Relaxed structures: R-3m AgScO2(01-12) on Fd-3m Ge(100)

4 cells of AgScO2(01-12) on 5 of Ge(100), with [4-1-3-1] along [01-3]; the film is strained by −1.1% and −2.1% in the plane and +1.6% along its normal. The learned potential PET-MAD placed the film on the substrate, for up to three pairs of terminations. DFT then relaxed up to 6 Å on each side of the interface, with the rest of the substrate held and the rest of the film rigid, and the same atoms of each slab alone.

The strained slab of R-3m AgScO2(01-12) alone (28 Ag, 56 O and 28 Sc atoms), relaxed in r2SCAN+rVV10:
112
Lattice="4.0008 8.0016 0 -8.0016 4.0008 0 0 0 30.72" pbc="T T F"
O -2.902 2.932 6.715
O 0.098 3.932 6.715
O -4.902 8.933 6.715
O -1.902 9.933 6.715
Sc -1.077 2.459 7.374
Ag -6.514 3.765 7.394
Ag -3.514 4.765 7.394
Ag -0.513 5.765 7.394
Ag 2.488 6.766 7.394
Sc -6.078 7.46 7.374
Sc -3.078 8.46 7.374
Sc -0.077 9.46 7.374
O -7.145 5.657 7.897
O -4.144 6.658 7.897
O -1.144 7.658 7.897
O 1.857 8.658 7.897
O -1.176 2.755 9.38
O 1.825 3.756 9.38
O -3.177 8.757 9.38
O -0.176 9.757 9.38
Sc 0.722 2.063 9.962
Ag -4.791 3.599 10.023
Ag -1.791 4.6 10.023
Ag 1.21 5.6 10.023
Sc -4.279 7.063 9.962
Sc -1.279 8.064 9.962
Sc 1.722 9.064 9.962
Ag -3.791 10.601 10.023
O -0.407 0.451 10.63
O -5.408 5.451 10.63
O -2.408 6.452 10.63
O 0.593 7.452 10.63
O -2.467 1.601 12.035
O 0.534 2.601 12.035
O -4.467 7.602 12.035
O -1.467 8.602 12.035
Sc -0.564 0.948 12.663
Ag -3.066 3.448 12.66
Ag -0.065 4.448 12.66
Sc -5.565 5.949 12.663
Sc -2.565 6.949 12.663
Sc 0.436 7.95 12.663
Ag -5.067 9.449 12.66
Ag -2.066 10.45 12.66
O -6.663 4.295 13.291
O -3.662 5.295 13.291
O -0.662 6.295 13.291
O 2.339 7.295 13.291
O -0.721 1.365 14.733
O -5.722 6.366 14.733
O -2.722 7.366 14.733
O 0.279 8.366 14.733
Ag -4.321 2.212 15.359
Ag -1.321 3.212 15.359
Ag 1.68 4.213 15.359
Sc -6.82 4.713 15.362
Sc -3.82 5.713 15.362
Sc -0.819 6.714 15.362
Sc 2.182 7.714 15.362
Ag -3.321 9.214 15.359
O -4.917 4.059 15.989
O -1.917 5.059 15.989
O 1.084 6.059 15.989
O -3.917 11.06 15.989
O -6.977 5.13 17.432
O -3.977 6.13 17.432
O -0.976 7.13 17.432
O 2.025 8.13 17.432
Ag -2.575 1.976 18.058
Ag 0.425 2.977 18.058
Sc -5.075 4.478 18.061
Sc -2.074 5.478 18.061
Sc 0.926 6.478 18.061
Ag -4.576 7.978 18.058
Ag -1.575 8.978 18.058
Sc -4.074 11.479 18.061
O -3.172 3.823 18.688
O -0.171 4.823 18.688
O 2.829 5.823 18.688
O -2.172 10.824 18.688
O -5.23 4.969 20.085
O -2.229 5.97 20.085
O 0.771 6.97 20.085
O 3.772 7.97 20.085
Ag -0.844 1.823 20.687
Ag -5.846 6.824 20.687
Ag -2.845 7.824 20.687
Ag 0.156 8.824 20.687
Sc -6.36 3.358 20.759
Sc -3.359 4.359 20.759
Sc -0.359 5.359 20.759
Sc 2.642 6.359 20.759
O -4.461 2.666 21.337
O -1.46 3.666 21.337
O 1.54 4.667 21.337
O -3.461 9.668 21.337
O -6.492 3.758 22.82
O -3.491 4.758 22.82
O -0.49 5.758 22.82
O 2.51 6.758 22.82
Sc -4.559 2.959 23.341
Sc -1.558 3.96 23.341
Sc 1.442 4.96 23.341
Ag -7.125 5.65 23.348
Ag -4.124 6.651 23.348
Ag -1.124 7.651 23.348
Ag 1.877 8.651 23.348
Sc -3.559 9.961 23.341
O -2.735 2.492 24.013
O 0.265 3.492 24.013
O -4.736 8.493 24.013
O -1.735 9.493 24.013
